Relaxed crystal structures

NaSmSe2 (R-3m), relaxed in r2SCAN+rVV10:
{"group": "R-3m", "cell": {"a": 4.196, "c": 20.594}, "sites": [["Na", "3a", 0, 0, 0], ["Sm", "3b", 0, 0, 0.5], ["Se", "6c", 0, 0, 0.2461]]}

RbSmSe2 (R-3m), relaxed in r2SCAN+rVV10:
{"group": "R-3m", "cell": {"a": 4.286, "c": 23.751}, "sites": [["Rb", "3a", 0, 0, 0], ["Sm", "3b", 0, 0, 0.5], ["Se", "6c", 0, 0, 0.2338]]}

TlSmO2 (R-3m), relaxed in r2SCAN+rVV10:
{"group": "R-3m", "cell": {"a": 3.574, "c": 19.162}, "sites": [["Tl", "3a", 0, 0, 0], ["Sm", "3b", 0, 0, 0.5], ["O", "6c", 0, 0, 0.2264]]}

TlSmO2 (R-3m), relaxed in r2SCAN:
{"group": "R-3m", "cell": {"a": 3.586, "c": 19.302}, "sites": [["Tl", "3a", 0, 0, 0], ["Sm", "3b", 0, 0, 0.5], ["O", "6c", 0, 0, 0.2259]]}

SmCuO2 (R-3m), relaxed in r2SCAN+rVV10:
{"group": "R-3m", "cell": {"a": 3.654, "c": 16.994}, "sites": [["Cu", "3a", 0, 0, 0], ["Sm", "3b", 0, 0, 0.5], ["O", "6c", 0, 0, 0.1059]]}

SmAuS2 (R-3m), relaxed in r2SCAN:
{"group": "R-3m", "cell": {"a": 4.223, "c": 22.065}, "sites": [["Au", "3a", 0, 0, 0], ["Sm", "3b", 0, 0, 0.5], ["S", "6c", 0, 0, 0.1034]]}

LiSmSe2 (R-3m), relaxed in r2SCAN+rVV10:
{"group": "R-3m", "cell": {"a": 4.128, "c": 19.407}, "sites": [["Li", "3a", 0, 0, 0], ["Sm", "3b", 0, 0, 0.5], ["Se", "6c", 0, 0, 0.2527]]}

LiSmS2 (R-3m), relaxed in r2SCAN+rVV10:
{"group": "R-3m", "cell": {"a": 3.985, "c": 18.477}, "sites": [["Li", "3a", 0, 0, 0], ["Sm", "3b", 0, 0, 0.5], ["S", "6c", 0, 0, 0.2519]]}

SmBN2 (R-3m), relaxed in r2SCAN:
{"group": "R-3m", "cell": {"a": 3.742, "c": 15.052}, "sites": [["B", "3a", 0, 0, 0], ["Sm", "3b", 0, 0, 0.5], ["N", "6c", 0, 0, 0.0886]]}

TlSmS2 (R-3m), relaxed in r2SCAN+rVV10:
{"group": "R-3m", "cell": {"a": 4.088, "c": 22.327}, "sites": [["Tl", "3a", 0, 0, 0], ["Sm", "3b", 0, 0, 0.5], ["S", "6c", 0, 0, 0.2348]]}

SmH2Cl (R-3m), relaxed in r2SCAN:
{"group": "R-3m", "cell": {"a": 3.78, "c": 13.946}, "sites": [["Cl", "3a", 0, 0, 0], ["Sm", "3b", 0, 0, 0.5], ["H", "6c", 0, 0, 0.1975]]}

SmAgS2 (R-3m), relaxed in r2SCAN+rVV10:
{"group": "R-3m", "cell": {"a": 4.09, "c": 18.094}, "sites": [["Ag", "3a", 0, 0, 0], ["Sm", "3b", 0, 0, 0.5], ["S", "6c", 0, 0, 0.2498]]}
